Relaxed structures: R-3m KBiS2(10-14) on Pm-3m BaSnO3(110)

2 cells of KBiS2(10-14) on 3 of BaSnO3(110), with [1-210] along [001]; the film is strained by +0.4% and −0.1% in the plane and +0.2% along its normal. The learned potential PET-MAD placed the film on the substrate, for up to three pairs of terminations. DFT then relaxed up to 6 Å on each side of the interface, with the rest of the substrate held and the rest of the film rigid, and the same atoms of each slab alone.

The interface (21 Ba, 14 Bi, 14 K, 63 O, 28 S and 21 Sn atoms), relaxed in r2SCAN+rVV10:
161
Lattice="4.1233 0 0 0 17.4936 0 0 0 53.76" pbc="T T F"
O 2.063 4.47 6.679
O 2.063 10.302 6.679
O 2.063 16.133 6.679
Ba 0.001 5.684 7.687
Ba 0.001 11.515 7.687
Ba 0.001 17.346 7.687
O 0.001 2.621 7.831
O 0.001 8.452 7.831
O 0.001 14.284 7.831
Sn 2.063 2.974 7.928
Sn 2.063 8.805 7.928
Sn 2.063 14.636 7.928
O 2.062 1.304 9.127
O 2.062 7.136 9.127
O 2.062 12.967 9.127
O 2.058 4.23 9.499
O 2.058 10.061 9.499
O 2.058 15.892 9.499
O 4.123 0.017 10.758
Ba 4.121 2.889 10.809
Sn 2.061 5.826 10.762
O 4.123 5.848 10.758
Ba 4.121 8.72 10.809
Sn 2.061 11.657 10.762
O 4.123 11.679 10.758
Ba 4.121 14.551 10.809
Sn 2.061 17.488 10.762
O 2.062 1.458 12.231
O 2.062 4.373 12.231
O 2.062 7.289 12.231
O 2.062 10.205 12.231
O 2.062 13.12 12.231
O 2.062 16.036 12.231
Ba 0 0 13.689
O 0 2.916 13.689
Sn 2.062 2.916 13.689
Ba 0 5.831 13.689
O 0 8.747 13.689
Sn 2.062 8.747 13.689
Ba 0 11.662 13.689
O 0 14.578 13.689
Sn 2.062 14.578 13.689
O 2.062 1.458 15.147
O 2.062 4.373 15.147
O 2.062 7.289 15.147
O 2.062 10.205 15.147
O 2.062 13.12 15.147
O 2.062 16.036 15.147
O 0 0 16.605
Sn 2.062 0 16.605
Ba 0 2.916 16.605
O 0 5.831 16.605
Sn 2.062 5.831 16.605
Ba 0 8.747 16.605
O 0 11.662 16.605
Sn 2.062 11.662 16.605
Ba 0 14.578 16.605
O 2.062 1.458 18.062
O 2.062 4.373 18.062
O 2.062 7.289 18.062
O 2.062 10.205 18.062
O 2.062 13.12 18.062
O 2.062 16.036 18.062
Ba 0 0 19.52
O 0 2.916 19.52
Sn 2.062 2.916 19.52
Ba 0 5.831 19.52
O 0 8.747 19.52
Sn 2.062 8.747 19.52
Ba 0 11.662 19.52
O 0 14.578 19.52
Sn 2.062 14.578 19.52
O 2.062 1.458 20.978
O 2.062 4.373 20.978
O 2.062 7.289 20.978
O 2.062 10.205 20.978
O 2.062 13.12 20.978
O 2.062 16.036 20.978
O 0 0.027 22.419
Ba 0 2.88 22.426
Sn 2.062 5.817 22.446
O 0 5.856 22.448
Ba 0 8.732 22.39
O 0 11.682 22.421
Sn 2.062 11.658 22.434
Ba 0 14.582 22.371
Sn 2.062 0.014 22.467
O 2.062 4.232 23.716
O 2.062 15.915 23.71
O 2.062 10.119 23.758
O 2.062 1.311 24.118
O 2.062 7.13 24.079
O 2.062 12.94 24.064
O 0 8.628 25.174
Sn 2.062 8.786 25.247
Sn 2.062 14.604 25.206
Sn 2.062 2.995 25.305
O 0 14.323 25.27
O 0 2.676 25.39
Ba 0.001 5.764 25.538
Ba 0 11.573 25.499
Ba 0 17.324 25.692
O 2.062 4.522 26.523
O 2.062 10.243 26.583
O 2.062 15.944 26.595
S 0.005 7.999 28.472
Bi 2.061 9.94 28.816
K 2.065 5.619 28.917
S 0.005 11.971 28.86
K 2.065 14.607 28.884
S 0.002 17.098 28.974
Bi 2.063 1.403 29.137
S 0.003 3.378 29.224
S 2.064 1.356 31.733
K 0.002 7.707 31.8
S 2.064 10.085 31.801
Bi 0.002 3.413 31.884
Bi 0.003 12.002 31.872
S 2.064 5.308 32.05
K 0.002 16.38 31.952
S 2.064 13.985 32.051
S 0.002 3.253 34.752
S 0.002 12 34.752
K 2.064 0.845 34.895
Bi 2.064 5.218 34.895
K 2.064 9.592 34.895
Bi 2.064 13.965 34.895
S 0.002 7.183 35.038
S 0.002 15.93 35.038
S 2.064 5.181 37.746
S 2.064 13.927 37.746
K 0.002 2.772 37.889
Bi 0.002 7.146 37.889
K 0.002 11.519 37.889
Bi 0.002 15.892 37.889
S 2.064 0.364 38.033
S 2.064 9.11 38.033
S 0.002 7.108 40.741
S 0.002 15.854 40.741
Bi 2.064 0.326 40.884
K 2.064 4.699 40.884
Bi 2.064 9.073 40.884
K 2.064 13.446 40.884
S 0.002 2.291 41.027
S 0.002 11.037 41.027
S 2.068 0.28 43.784
S 2.068 9.026 43.784
K 0.008 6.649 43.872
K 0.008 15.396 43.872
Bi 0.005 2.164 44.005
Bi 0.005 10.911 44.005
S 2.069 4.237 44.123
S 2.069 12.984 44.123
S 0.004 2.184 46.677
Bi 2.064 4.31 46.731
S 0.004 10.931 46.677
Bi 2.064 13.057 46.731
S 0.004 6.113 46.92
S 0.004 14.86 46.92
K 2.07 8.55 47.026
K 2.07 17.296 47.026

The strained slab of R-3m KBiS2(10-14) alone (14 Bi, 14 K and 28 S atoms), relaxed in r2SCAN+rVV10:
56
Lattice="4.1233 0 0 0 17.4936 0 0 0 32" pbc="T T F"
K 2.069 5.738 6.879
K 2.069 14.486 6.877
S 0.004 8.188 6.98
S 0.004 16.936 6.98
Bi 2.054 1.253 7.181
S 0.007 3.36 7.228
Bi 2.049 10.001 7.181
S 0.008 12.108 7.226
S 2.064 1.319 9.788
S 2.063 10.065 9.788
Bi 0.003 3.392 9.909
Bi 0.002 12.138 9.908
K 0.003 7.657 10.023
K 0.003 16.404 10.022
S 2.064 5.273 10.108
S 2.064 14.021 10.107
S 0.001 3.26 12.866
S 0.001 12.007 12.866
K 2.063 0.851 13.01
Bi 2.063 5.225 13.01
K 2.063 9.598 13.01
Bi 2.063 13.972 13.01
S 0.001 7.19 13.153
S 0.001 15.937 13.153
S 2.063 5.187 15.861
S 2.063 13.934 15.861
K 0.001 2.778 16.004
Bi 0.001 7.152 16.004
K 0.001 11.525 16.004
Bi 0.001 15.899 16.004
S 2.063 0.37 16.148
S 2.063 9.117 16.148
S 0.001 7.114 18.855
S 0.001 15.861 18.855
Bi 2.063 0.332 18.999
K 2.063 4.706 18.999
Bi 2.063 9.079 18.999
K 2.063 13.452 18.999
S 0.001 2.297 19.142
S 0.001 11.044 19.142
S 2.067 0.286 21.898
S 2.067 9.033 21.898
K 0.007 6.655 21.986
K 0.007 15.402 21.986
Bi 0.004 2.171 22.119
Bi 0.004 10.918 22.119
S 2.067 4.243 22.237
S 2.067 12.99 22.237
S 0.003 2.19 24.792
Bi 2.063 4.316 24.846
S 0.003 10.937 24.792
Bi 2.063 13.063 24.846
S 0.003 6.12 25.035
S 0.003 14.867 25.035
K 2.068 8.556 25.141
K 2.068 17.303 25.141
